Relaxed surfaces of TiN2Co (P3m1)

Miller indices refer to the conventional cell with roughly a = 3.0 Å, c = 4.9 Å. A slab's termination, or an adsorbate's site, needn't be the most stable one. Unless it was free, the lattice is the bulk crystal's, which may come from another functional.

A (0001) slab (6 Co, 12 N and 6 Ti atoms), relaxed in r2SCAN with the first 8 atoms held:
24
Lattice="3.0492 0 0 0 5.2555 0 0 0 27.9309" pbc="T T F"
N 1.525 0.837 12.39
N 0 3.465 12.39
Ti 1.525 2.568 13.347
Ti 0 5.196 13.347
N 0 1.731 14.642
N 1.525 4.359 14.642
Co 1.525 0.826 15.541
Co 0 3.454 15.541
N 1.525 0.928 7.393
N 0 3.556 7.393
Ti 0 0.06 8.116
Ti 1.525 2.688 8.116
N 0 1.757 9.697
N 1.525 4.385 9.697
Co 1.525 0.841 10.491
Co 0 3.469 10.491
N 1.525 0.83 17.431
N 0 3.457 17.431
Ti 1.525 2.584 18.386
Ti 0 5.212 18.386
N 0 1.719 19.765
N 1.525 4.347 19.765
Co 1.525 0.827 20.405
Co 0 3.454 20.405

A (01-11) slab (10 Co, 20 N and 10 Ti atoms), relaxed in r2SCAN with the first 12 atoms held:
40
Lattice="5.8905 0 0 1.5962 5.8626 0 0 0 24.9317" pbc="T T F"
N 1.11 1.262 10.566
N 1.908 4.193 10.566
Co 3.806 0.538 12.027
Co 4.604 3.469 12.027
N 3.042 2.29 12.378
N 3.84 5.221 12.378
Ti 1.143 1.264 12.577
Ti 1.941 4.195 12.577
N 5.422 0.105 12.904
N 6.22 3.037 12.904
Co 3.026 2.313 14.366
Co 3.824 5.244 14.366
N 5.35 1.645 7.615
N 6.149 4.576 7.615
Co 0.939 2.809 7.663
Co 1.737 5.74 7.663
Ti 3.595 0.582 8.084
Ti 4.393 3.513 8.084
N 2.706 2.389 8.179
N 3.504 5.32 8.179
Co 5.407 1.686 9.713
Co 6.205 4.617 9.713
N 3.819 0.529 10.015
N 4.617 3.46 10.015
Ti 2.669 2.415 10.221
Ti 3.467 5.346 10.221
N 1.481 1.144 14.745
N 2.28 4.076 14.745
Ti 5.511 0.083 14.949
Ti 6.309 3.014 14.949
N 4.647 1.889 15.205
N 5.445 4.82 15.205
Co 1.411 1.191 16.851
Co 2.209 4.122 16.851
N 5.727 0.02 17.033
N 6.526 2.951 17.033
Ti 4.575 1.898 17.137
Ti 5.373 4.829 17.137
N 3.084 0.736 17.488
N 3.883 3.667 17.488

A (01-12) slab (6 Co, 12 N and 6 Ti atoms, net moment 0.4 μB), relaxed in r2SCAN with the first 8 atoms held:
24
Lattice="3.0492 0 0 0 7.2959 0 0 0 24.2312" pbc="T T F"
N 1.525 1.624 10.98
Ti 0 0.315 11.053
Co 0 4.835 11.436
N 1.525 6.111 11.411
N 0 3.524 12.796
Ti 1.525 2.215 12.868
N 0 0.715 13.226
Co 1.525 6.735 13.251
N 1.525 5.084 7.374
Ti 0 3.875 7.627
N 1.525 2.351 7.712
Co 0 1.247 7.986
Ti 1.525 5.79 9.126
N 0 7.073 9.131
N 0 4.25 9.54
Co 1.525 2.914 9.649
N 1.525 5.427 14.584
Ti 0 4.117 14.68
Co 0 1.319 15.131
N 1.525 2.589 15.075
Ti 1.525 6.08 16.415
N 0 7.285 16.401
Co 1.525 3.434 16.764
N 0 4.54 16.841

A (01-13) slab (16 Co, 32 N and 16 Ti atoms, net moment 0.8 μB), relaxed in r2SCAN with the first 24 atoms held:
64
Lattice="6.076 0 0 1.468 9.3727 0 0 0 25.8692" pbc="T T F"
N 3.009 2.543 11.135
N 6.047 2.543 11.135
Co 1.519 1.331 11.428
Co 4.557 1.331 11.428
N 1.486 7.468 11.605
N 4.524 7.468 11.605
Ti 3.027 6.221 11.945
Ti 6.065 6.221 11.945
N 1.479 4.767 12.553
N 4.517 4.767 12.553
Co 3.027 3.554 12.846
Co 6.065 3.554 12.846
N 1.526 0.319 13.023
N 4.564 0.319 13.023
Ti 1.497 8.444 13.363
Ti 4.535 8.444 13.363
N 2.986 6.991 13.971
N 6.024 6.991 13.971
Co 1.496 5.778 14.265
Co 4.534 5.778 14.265
N 3.034 2.542 14.441
N 6.072 2.542 14.441
Ti 1.537 1.296 14.781
Ti 4.575 1.296 14.781
N 3.03 0.679 7.373
N 6.071 0.732 7.387
Ti 2.977 9.011 7.859
Ti 6.054 9.019 7.862
N 1.433 7.466 8.185
N 4.45 7.404 8.404
N 1.506 3.058 8.762
N 4.535 3.06 8.762
Co 2.903 6.487 8.781
Co 6.065 6.505 8.796
Ti 3.028 1.901 8.905
Ti 6.061 1.917 8.924
N 1.518 0.337 9.693
N 4.557 0.35 9.684
Co 1.491 8.518 10.065
Co 4.528 8.499 10.057
N 3.016 5.261 10.174
N 6.032 5.253 10.184
Ti 1.505 3.991 10.425
Ti 4.549 3.968 10.448
N 1.478 9.185 15.406
N 4.516 9.186 15.406
N 1.51 4.776 15.845
N 4.548 4.776 15.845
Co 3.022 7.973 15.756
Co 6.059 7.971 15.757
Ti 3.042 3.51 16.19
Ti 6.081 3.508 16.191
Co 3.055 0.954 16.923
Co 6.092 0.953 16.922
N 1.522 2.07 16.886
N 4.56 2.071 16.888
N 3.035 6.932 17.299
N 6.073 6.932 17.302
Ti 1.525 5.783 17.507
Ti 4.563 5.783 17.507
N 2.974 4.3 18.247
N 6.013 4.297 18.246
Co 1.453 3.248 18.384
Co 4.489 3.25 18.384
